Relaxed structures from a DFT study of SiH3SiHSiH3 adsorbed on Si-terminated tetragonal MoSi2(112) precovered with 12.1 O per nm²

They can include metastable forms and reference structures, such as a clean host or a free molecule. Learned potentials proposed many of the starting structures, and made any amorphous part.

A slab (H7Mo24O15Si63), relaxed in rev-vdW-DF2 with the first 48 atoms held:
109
Lattice="12.8556 0 0 -3.222 9.6417 0 0 0 27.5" pbc="T T F"
Si 3.178 3.18 6
Si 9.606 3.18 6
Si -0.039 6.394 6
Si 6.389 6.394 6
Si 3.172 9.608 6
Si 9.6 9.608 6
Si 5.609 2.397 6.673
Si 12.036 2.397 6.673
Si 2.392 5.611 6.673
Si 8.82 5.611 6.673
Si -0.825 8.825 6.673
Si 5.603 8.825 6.673
Mo 1.581 1.583 7.321
Mo 8.009 1.583 7.321
Mo 4.793 4.797 7.321
Mo 11.22 4.797 7.321
Mo 1.576 8.011 7.321
Mo 8.004 8.011 7.321
Si 3.982 0.769 7.968
Si 10.41 0.769 7.968
Si 0.765 3.983 7.968
Si 7.193 3.983 7.968
Si 3.977 7.197 7.968
Si 10.404 7.197 7.968
Si 3.196 3.199 8.641
Si 9.624 3.199 8.641
Si -0.02 6.413 8.641
Si 6.407 6.413 8.641
Si 3.191 9.627 8.641
Si 9.619 9.627 8.641
Mo 5.597 2.385 9.289
Mo 12.024 2.385 9.289
Mo 2.38 5.599 9.289
Mo 8.808 5.599 9.289
Mo -0.836 8.813 9.289
Mo 5.591 8.813 9.289
Si 1.57 1.571 9.937
Si 7.997 1.571 9.937
Si 4.781 4.785 9.937
Si 11.209 4.785 9.937
Si 1.564 7.999 9.937
Si 7.992 7.999 9.937
Si 4 0.787 10.609
Si 10.428 0.787 10.609
Si 0.784 4.001 10.609
Si 7.212 4.001 10.609
Si 3.995 7.215 10.609
Si 10.423 7.215 10.609
Mo 3.199 3.195 11.187
Mo 9.61 3.192 11.206
Mo -0.023 6.427 11.192
Mo 6.399 6.414 11.185
Mo 3.189 9.624 11.246
Mo 9.617 9.625 11.212
Si 5.589 2.438 11.992
Si 11.997 2.382 12.045
Si 2.425 5.57 12
Si 8.785 5.632 11.983
Si 5.594 8.798 12.001
Si -0.828 8.815 12.119
Si 1.68 1.681 12.521
Si -1.535 4.877 12.495
Si 4.873 4.907 12.524
Si 1.633 8.082 12.528
Si 8.103 1.627 12.559
Si 8.09 8.064 12.555
Mo 0.82 3.987 13.107
Mo 7.209 4.019 13.098
Mo 10.412 7.195 13.134
Mo 10.405 0.723 13.201
Mo 4.049 0.808 13.187
Mo 3.956 7.235 13.189
Si 6.181 0.544 14.352
Si 2.219 5.826 14.573
O 12.27 0.788 14.657
Si 10.009 2.628 14.74
O 9.113 4.041 14.661
O 0.507 5.514 14.704
Si -2.907 9.001 14.713
O 4.039 8.957 14.734
O 3.953 2.635 14.844
O 5.673 7.04 14.777
Si -0.044 2.442 14.933
Si 5.606 3.187 14.946
Si 5.813 8.788 14.856
Si -0.233 9.097 14.923
Si 2.408 3.347 15.034
Si 6.594 5.607 14.978
Si 9.482 5.727 14.986
Si -0.867 6.492 14.996
O 6.341 1.753 15.506
O 11.374 2.953 15.636
O 8.018 6.094 15.74
O 0.083 7.689 15.732
O -1.654 9.55 15.651
O 2.791 4.801 15.771
O 1.274 2.531 15.979
O 5.771 4.502 15.979
O 10.833 5.781 16.014
H 9.003 8.39 16.148
H 8.928 2.305 16.331
Si 6.178 9.07 17.204
Si 8.474 8.761 17.55
Si 8.896 1.654 17.719
H 12.431 0.364 17.914
H 5.381 8.111 18.034
H 7.537 1.9 18.272
H 8.879 7.61 18.404
H 9.946 2.368 18.5

A slab (H7Mo24O15Si63), relaxed in rev-vdW-DF2 with the first 48 atoms held:
109
Lattice="12.8556 0 0 -3.222 9.6417 0 0 0 27.5" pbc="T T F"
Si 3.178 3.18 6
Si 9.606 3.18 6
Si -0.039 6.394 6
Si 6.389 6.394 6
Si 3.172 9.608 6
Si 9.6 9.608 6
Si 5.609 2.397 6.673
Si 12.036 2.397 6.673
Si 2.392 5.611 6.673
Si 8.82 5.611 6.673
Si -0.825 8.825 6.673
Si 5.603 8.825 6.673
Mo 1.581 1.583 7.321
Mo 8.009 1.583 7.321
Mo 4.793 4.797 7.321
Mo 11.22 4.797 7.321
Mo 1.576 8.011 7.321
Mo 8.004 8.011 7.321
Si 3.982 0.769 7.968
Si 10.41 0.769 7.968
Si 0.765 3.983 7.968
Si 7.193 3.983 7.968
Si 3.977 7.197 7.968
Si 10.404 7.197 7.968
Si 3.196 3.199 8.641
Si 9.624 3.199 8.641
Si -0.02 6.413 8.641
Si 6.407 6.413 8.641
Si 3.191 9.627 8.641
Si 9.619 9.627 8.641
Mo 5.597 2.385 9.289
Mo 12.024 2.385 9.289
Mo 2.38 5.599 9.289
Mo 8.808 5.599 9.289
Mo -0.836 8.813 9.289
Mo 5.591 8.813 9.289
Si 1.57 1.571 9.937
Si 7.997 1.571 9.937
Si 4.781 4.785 9.937
Si 11.209 4.785 9.937
Si 1.564 7.999 9.937
Si 7.992 7.999 9.937
Si 4 0.787 10.609
Si 10.428 0.787 10.609
Si 0.784 4.001 10.609
Si 7.212 4.001 10.609
Si 3.995 7.215 10.609
Si 10.423 7.215 10.609
Mo 3.203 3.203 11.181
Mo 9.615 3.19 11.206
Mo -0.018 6.421 11.191
Mo 6.4 6.417 11.219
Mo 3.188 9.621 11.194
Mo 9.608 9.617 11.206
Si 5.609 2.368 11.978
Si 2.405 5.589 11.989
Si 8.811 5.6 12.002
Si 5.572 8.815 12.005
Si 12.004 2.368 12.057
Si -0.814 8.817 12.133
Si 1.733 1.646 12.495
Si 8.101 1.639 12.544
Si -1.503 4.848 12.489
Si 4.83 4.895 12.499
Si 1.648 8.105 12.55
Si 8.114 8.064 12.569
Mo 0.851 3.948 13.103
Mo 7.175 4.023 13.14
Mo 10.448 7.16 13.119
Mo 10.393 0.721 13.208
Mo 4.115 0.792 13.191
Mo 3.947 7.241 13.186
Si 5.605 2.659 14.512
Si 6.809 5.963 14.52
Si 2.258 5.773 14.558
O 12.457 0.734 14.691
O 9.101 4.014 14.686
O 0.548 5.439 14.691
O 5.663 7.142 14.742
Si -2.576 9.036 14.714
O 3.903 2.48 14.841
Si 10.002 2.597 14.77
O 3.991 8.953 14.809
Si -0.015 2.406 14.942
Si 9.539 5.685 14.937
Si 5.747 8.921 14.881
Si 2.42 3.296 15.034
Si -0.858 6.397 14.981
Si 5.845 0.264 15.073
Si 0.232 9.049 15.342
O 11.389 2.881 15.638
O 8.053 6.213 15.592
O -1.323 9.622 15.635
O 6.405 1.735 15.664
O 2.899 4.745 15.727
O 0.014 7.494 15.837
O 1.275 2.557 16.013
O 10.845 5.664 15.99
H 9.293 8.384 16.285
O 1.588 9.39 16.271
H 8.966 2.311 16.35
Si 6.3 9.104 17.2
Si 8.603 8.782 17.589
Si 9.021 1.678 17.753
H 12.504 0.392 18.032
H 5.504 8.156 18.046
H 7.682 1.92 18.356
H 10.097 2.425 18.461
H 8.873 7.66 18.532

A slab (H7Mo24O15Si63), relaxed in rev-vdW-DF2 with the first 48 atoms held:
109
Lattice="12.8556 0 0 -3.222 9.6417 0 0 0 27.5" pbc="T T F"
Si 3.178 3.18 6
Si 9.606 3.18 6
Si -0.039 6.394 6
Si 6.389 6.394 6
Si 3.172 9.608 6
Si 9.6 9.608 6
Si 5.609 2.397 6.673
Si 12.036 2.397 6.673
Si 2.392 5.611 6.673
Si 8.82 5.611 6.673
Si -0.825 8.825 6.673
Si 5.603 8.825 6.673
Mo 1.581 1.583 7.321
Mo 8.009 1.583 7.321
Mo 4.793 4.797 7.321
Mo 11.22 4.797 7.321
Mo 1.576 8.011 7.321
Mo 8.004 8.011 7.321
Si 3.982 0.769 7.968
Si 10.41 0.769 7.968
Si 0.765 3.983 7.968
Si 7.193 3.983 7.968
Si 3.977 7.197 7.968
Si 10.404 7.197 7.968
Si 3.196 3.199 8.641
Si 9.624 3.199 8.641
Si -0.02 6.413 8.641
Si 6.407 6.413 8.641
Si 3.191 9.627 8.641
Si 9.619 9.627 8.641
Mo 5.597 2.385 9.289
Mo 12.024 2.385 9.289
Mo 2.38 5.599 9.289
Mo 8.808 5.599 9.289
Mo -0.836 8.813 9.289
Mo 5.591 8.813 9.289
Si 1.57 1.571 9.937
Si 7.997 1.571 9.937
Si 4.781 4.785 9.937
Si 11.209 4.785 9.937
Si 1.564 7.999 9.937
Si 7.992 7.999 9.937
Si 4 0.787 10.609
Si 10.428 0.787 10.609
Si 0.784 4.001 10.609
Si 7.212 4.001 10.609
Si 3.995 7.215 10.609
Si 10.423 7.215 10.609
Mo 3.199 3.193 11.188
Mo 9.609 3.192 11.205
Mo -0.023 6.427 11.194
Mo 6.396 6.414 11.185
Mo 3.188 9.624 11.246
Mo 9.62 9.626 11.222
Si 5.589 2.438 11.989
Si 11.997 2.388 12.047
Si 2.426 5.57 12.003
Si 8.782 5.629 11.976
Si 5.594 8.802 12
Si -0.813 8.807 12.114
Si 1.68 1.683 12.524
Si -1.535 4.873 12.497
Si 4.873 4.906 12.526
Si 1.638 8.082 12.534
Si 8.077 8.064 12.549
Si 8.105 1.627 12.56
Mo 0.818 3.992 13.11
Mo 7.209 4.018 13.098
Mo 10.407 7.19 13.124
Mo 10.406 0.732 13.189
Mo 4.053 0.808 13.194
Mo 3.96 7.237 13.19
Si 6.199 0.556 14.348
Si -2.853 9.074 14.544
Si 2.222 5.832 14.577
O 12.236 0.783 14.676
O 9.106 4.053 14.657
O 0.508 5.531 14.702
O 4.056 8.97 14.733
O 3.949 2.641 14.849
Si 9.983 2.625 14.768
O 5.669 7.04 14.761
Si -0.063 2.452 14.944
Si 5.601 3.193 14.948
Si 5.834 8.792 14.86
Si 2.401 3.352 15.039
Si 6.597 5.614 14.974
Si 9.48 5.739 14.993
Si -0.873 6.501 14.999
Si -0.212 9.114 14.955
O 6.346 1.765 15.506
O 11.36 2.956 15.646
O -1.68 9.555 15.606
O 8.016 6.119 15.725
O 2.785 4.806 15.778
O 0.067 7.697 15.753
O 1.263 2.537 15.981
O 5.771 4.51 15.975
O 10.835 5.777 16.009
H 8.959 2.26 16.263
Si 6.182 9.028 17.209
H 7.616 8.738 17.532
H 3.31 7.864 17.635
Si 8.986 1.634 17.683
H 5.035 6.196 18.103
H 7.638 1.946 18.233
Si 4.636 7.62 18.281
H 10.061 2.378 18.393
H 4.535 7.948 19.733
